Relaxed structures from a DFT study of the aqueous cleavage of the Si-H bond of Si(OSiH3)2(SiH3)-H (a cluster model of silicon's native oxide) by F⁻; 3 further explicit waters

They can include metastable forms and fragments. Learned potentials proposed many of the starting structures.

The reactants' complex (1 F, 16 H, 5 O and 4 Si atoms, charge -1, singlet), relaxed in B3LYP-D4 in a continuum of water:
26
pbc="F F F"
Si -0.748 -3.177 -2.479
O -0.117 -1.668 -2.313
Si 0.034 -0.494 -1.136
Si 1.793 -1.161 0.26
O -1.429 -0.531 -0.371
Si -2.18 -0.144 1.04
H 0.22 0.738 -1.923
F 0.415 1.39 0.582
O -1.022 3.377 -0.371
O 2.513 2.708 -0.318
O 0.697 1.59 3.167
H -0.461 -3.997 -1.274
H -0.127 -3.81 -3.666
H -2.218 -3.108 -2.672
H 1.367 -1.249 1.68
H 2.286 -2.515 -0.131
H 2.953 -0.236 0.165
H -3.429 -0.946 1.085
H -1.349 -0.497 2.213
H -2.543 1.291 1.089
H -1.936 3.22 -0.091
H -0.513 2.611 0.001
H 1.742 2.185 0.023
H 3.257 2.09 -0.285
H 0.216 0.837 3.54
H 0.579 1.495 2.184

The products' complex (1 F, 16 H, 5 O and 4 Si atoms, charge -1, singlet), relaxed in B3LYP-D4 in a continuum of water:
26
pbc="F F F"
Si 1.759 -2.614 -1.803
O 1.05 -1.602 -0.722
Si 0.49 -0.019 -0.787
Si 2.002 1.771 -0.617
O 0.093 -0.031 0.926
Si 0.242 -1.227 2.033
H -2.957 -0.296 1.618
F 0.864 0.023 -2.545
O -1.143 0.204 -1.185
O -0.843 2.419 1.802
O -2.87 2.053 -0.137
H 0.853 -2.956 -2.928
H 2.083 -3.865 -1.07
H 3.02 -2.051 -2.347
H 1.501 2.977 -1.342
H 3.306 1.424 -1.257
H 2.321 2.215 0.77
H -0.259 -0.694 3.327
H -0.557 -2.435 1.7
H 1.656 -1.643 2.234
H -0.441 1.553 1.562
H -1.274 0.261 -2.144
H -3.385 -0.837 1.938
H -1.625 2.451 1.211
H -2.278 1.35 -0.503
H -3.608 1.57 0.264

An intermediate (1 F, 16 H, 5 O and 4 Si atoms, charge -1, singlet), relaxed in B3LYP-D4 in a continuum of water:
26
pbc="F F F"
Si 3.207 -1.733 -0.232
O 1.774 -1.106 -0.731
Si 0.631 -0.077 -0.051
Si -0.919 -1.036 1.44
O -0.525 -0.339 -1.399
Si -0.599 -1.496 -2.554
H 0.714 1.368 -0.381
F 1.761 0.278 1.333
O -2.361 1.634 -1.124
O 0.445 2.199 2.85
O -1.637 3.032 1.152
H 3.072 -2.465 1.053
H 4.253 -0.69 -0.088
H 3.644 -2.693 -1.276
H -2.161 -0.214 1.534
H -0.445 -1.25 2.838
H -1.353 -2.37 0.927
H 0.473 -1.35 -3.574
H -1.909 -1.366 -3.246
H -0.512 -2.868 -1.987
H 0.975 1.542 2.357
H -3.219 1.214 -0.96
H -0.265 2.471 2.226
H -1.873 2.514 0.342
H -1.438 3.922 0.826
H -1.733 0.88 -1.274

A reactant or product on its own (10 H, 2 O and 4 Si atoms, singlet), relaxed in B3LYP-D4 in a continuum of water:
16
pbc="F F F"
Si -0.13 -2.521 0.706
O -0.187 -1.541 -0.617
Si -0.222 -0.019 -1.23
Si -2.047 1.151 -0.322
O 1.175 0.759 -0.861
Si 2.127 1.476 0.278
H 1.213 -2.439 1.33
H -1.158 -2.097 1.688
H -0.397 -3.907 0.261
H -0.267 -0.149 -2.703
H -3.322 0.463 -0.657
H -2.097 2.537 -0.858
H -1.918 1.218 1.158
H 3.106 2.34 -0.419
H 1.288 2.294 1.187
H 2.836 0.436 1.06

A reactant or product on its own (1 F, 9 H, 2 O and 4 Si atoms, singlet), relaxed in B3LYP-D4 in a continuum of water:
16
pbc="F F F"
F 1.352 1.44 1.538
Si 0.357 0.863 0.393
Si -0.658 2.642 -0.72
O -0.709 -0.072 1.176
Si -1.655 -1.413 1.369
O 1.271 -0.021 -0.614
Si 1.967 -1.459 -1.043
H -1.426 3.464 0.248
H 0.374 3.48 -1.38
H -1.581 2.092 -1.745
H -1.857 -2.069 0.056
H -2.955 -0.982 1.931
H -0.981 -2.346 2.301
H 3.39 -1.448 -0.635
H 1.253 -2.568 -0.365
H 1.857 -1.602 -2.511
